Relaxed point defects in K3SbO (Cm)

Each is one defect in a periodic cell, named by the atoms that it adds and removes. Nearby atoms may have rearranged, and its site needn't be the most stable one. Unless it was free, the lattice is the bulk crystal's, which may come from another functional.

One interstitial H atom (HK36O12Sb12, atomic moments summing to 0.4 μB), relaxed in r2SCAN+rVV10:
61
Lattice="3.6364 0 9.8202 -8.3956 -8.9668 4.9002 8.3956 -8.9668 -4.9002" pbc="T T T"
K 8.38 -8.96 -4.855
O 4.418 -10.425 -2.256
O 4.309 -7.528 -2.238
K 8.63 -8.993 -1.362
K 3.348 -5.6 -0.792
K 3.521 -12.335 -0.709
K 5.075 -8.975 0.052
O 0.367 -8.936 0.166
K -0.151 -11.67 0.359
K -0.212 -6.228 0.499
Sb 1.722 -8.957 1.537
Sb 1.419 -14.987 1.614
Sb 6.53 -11.951 1.624
Sb 6.51 -6 1.606
Sb 1.441 -2.984 1.589
O 1.044 -10.415 2.618
K 8.684 -8.978 2.641
K -1.516 -8.934 2.606
O 1.048 -7.514 2.647
K -1.941 -14.89 2.9
K 3.103 -12.103 2.91
K 3.169 -5.863 2.892
K -1.889 -3.126 2.878
K -4.854 -8.981 3.526
K 5.327 -8.971 3.546
K -0.206 -12.296 3.888
K 5.146 -14.582 4.108
K 0.07 -5.616 4.12
K 5.133 -3.362 4.119
K 1.761 -8.965 4.927
O -2.85 -8.98 5.081
O 7.329 -8.982 5.098
K 1.562 -15.205 5.391
K -3.516 -11.679 5.428
K -3.506 -6.29 5.403
K 6.678 -6.259 5.428
K 1.595 -2.712 5.425
K 6.66 -11.684 5.513
Sb 3.118 -11.923 6.472
Sb -1.548 -8.973 6.504
Sb 8.673 -8.948 6.478
Sb 3.227 -5.978 6.497
K -4.801 -8.96 7.544
O 2.884 -16.448 7.557
O -2.258 -10.417 7.589
K 5.41 -9.037 7.565
O -2.257 -7.518 7.579
O 2.857 -1.432 7.583
K 4.975 -14.707 7.848
K -0.156 -12.103 7.796
H 4.906 -11.859 7.77
K -0.138 -5.844 7.803
K 4.99 -3.101 7.806
K 1.98 -8.886 8.474
K 1.808 -14.62 9.043
K 1.854 -3.359 9.009
K -1.513 -8.978 9.871
O -6.162 -8.961 9.993
Sb -0.019 -11.962 11.414
Sb -4.838 -8.955 11.393
Sb -0.035 -6.012 11.396

One interstitial H atom (HK72O24Sb24, charge -1), relaxed in r2SCAN+rVV10:
121
Lattice="-8.7433 8.9668 -9.8252 -8.7433 -8.9668 -9.8252 -11.6843 8.9668 9.8053" pbc="T T T"
K -17.281 0.018 -16.075
O -15.272 0.005 -14.529
K -15.899 2.713 -14.233
Sb -19.352 2.919 -13.184
Sb -13.951 -0.001 -13.127
O -14.653 -1.453 -12.051
K -17.212 -0.014 -12.099
O -14.643 1.453 -12.046
K -12.523 -3.108 -11.837
K -12.507 3.1 -11.795
K -17.521 5.802 -11.847
K -10.333 -0.004 -11.178
K -20.622 5.474 -10.843
K -10.52 -5.582 -10.614
K -15.604 3.338 -10.557
K -10.497 5.609 -10.611
K -13.904 -0.012 -9.75
K -19.222 8.746 -9.789
K -8.784 8.987 -9.748
O -18.548 -0.01 -9.646
O -13.448 8.971 -9.634
H -21.543 7.379 -9.515
O -23.73 9.164 -9.548
K -24.068 6.384 -9.36
K -8.973 -2.704 -9.315
K -19.183 2.698 -9.345
K -8.932 2.733 -9.318
K -14.033 6.244 -9.324
Sb -7.409 -5.941 -8.228
Sb -12.444 -2.972 -8.241
Sb -17.245 0.001 -8.226
Sb -12.42 2.97 -8.222
Sb -17.432 5.956 -8.237
Sb -7.327 5.996 -8.219
Sb -12.127 8.975 -8.231
Sb -22.367 9.102 -8.172
K -20.924 6.006 -7.252
K -10.264 0.032 -7.217
O -17.952 1.457 -7.158
O -7.671 1.461 -7.154
O -12.806 7.515 -7.152
K -25.586 9 -7.187
K -15.393 8.965 -7.194
O -12.833 10.42 -7.15
O -7.697 -1.443 -7.144
O -23.07 7.638 -7.089
O -23.196 10.504 -7.034
K -10.715 -5.851 -6.927
K -15.817 -3.103 -6.938
K -15.816 3.09 -6.886
K -10.687 5.844 -6.902
K -18.743 8.987 -6.333
K -13.643 0.027 -6.229
K -19.018 3.442 -5.819
K -8.722 -3.33 -5.695
K -8.713 3.324 -5.686
K -13.839 5.597 -5.731
K -23.921 5.655 -5.732
K -13.848 12.326 -5.717
K -24.034 12.387 -5.589
K -12.087 8.946 -4.854
K -22.317 9.013 -4.853
K -17.196 0.024 -4.842
O -11.563 0.017 -4.793
K -6.919 0.016 -4.844
O -16.743 8.985 -4.74
K -12.236 -2.683 -4.489
K -22.479 2.732 -4.428
K -12.292 2.686 -4.353
K -7.143 6.248 -4.419
K -17.381 6.267 -4.444
K -17.388 11.697 -4.411
Sb -15.712 -2.978 -3.361
Sb -10.24 0.024 -3.393
Sb -20.839 6.007 -3.374
Sb -5.484 -2.975 -3.307
Sb -15.737 2.999 -3.313
Sb -5.518 2.986 -3.295
Sb -10.624 5.963 -3.305
Sb -15.422 8.984 -3.336
Sb -20.827 11.987 -3.289
O -10.824 -1.538 -2.42
K -3.375 0.021 -2.255
O -16.105 7.527 -2.257
K -18.675 8.999 -2.29
O -11.013 1.373 -2.231
O -21.227 1.471 -2.245
O -16.112 10.436 -2.249
K -13.484 -0.175 -2.046
K -19.103 3.138 -2.049
K -8.913 3.073 -1.982
K -13.982 5.833 -1.993
K -13.977 12.07 -2.032
K -19.049 14.865 -1.995
K -6.793 0.004 -1.268
K -16.888 0.094 -1.346
K -11.829 8.944 -1.347
K -17.124 5.623 -0.838
K -6.923 5.59 -0.819
K -17.027 12.403 -0.771
K -12.045 3.216 -0.722
K -15.361 8.973 0.049
O -19.998 8.971 0.17
K -5.341 2.721 0.498
K -10.462 6.231 0.498
K -15.607 2.794 0.614
Sb -8.805 2.971 1.589
Sb -13.909 6.016 1.609
Sb -18.677 8.966 1.574
Sb -13.89 11.907 1.588
K -11.758 8.968 2.647
O -9.202 7.518 2.677
K -12.226 3.084 2.925
K -17.27 5.849 2.892
K -17.248 12.132 2.9
K -15.109 8.972 3.555
K -10.198 5.593 4.1
O -13.096 8.979 5.099
K -13.714 6.274 5.427
Sb -11.781 8.986 6.507
O -12.468 7.533 7.589
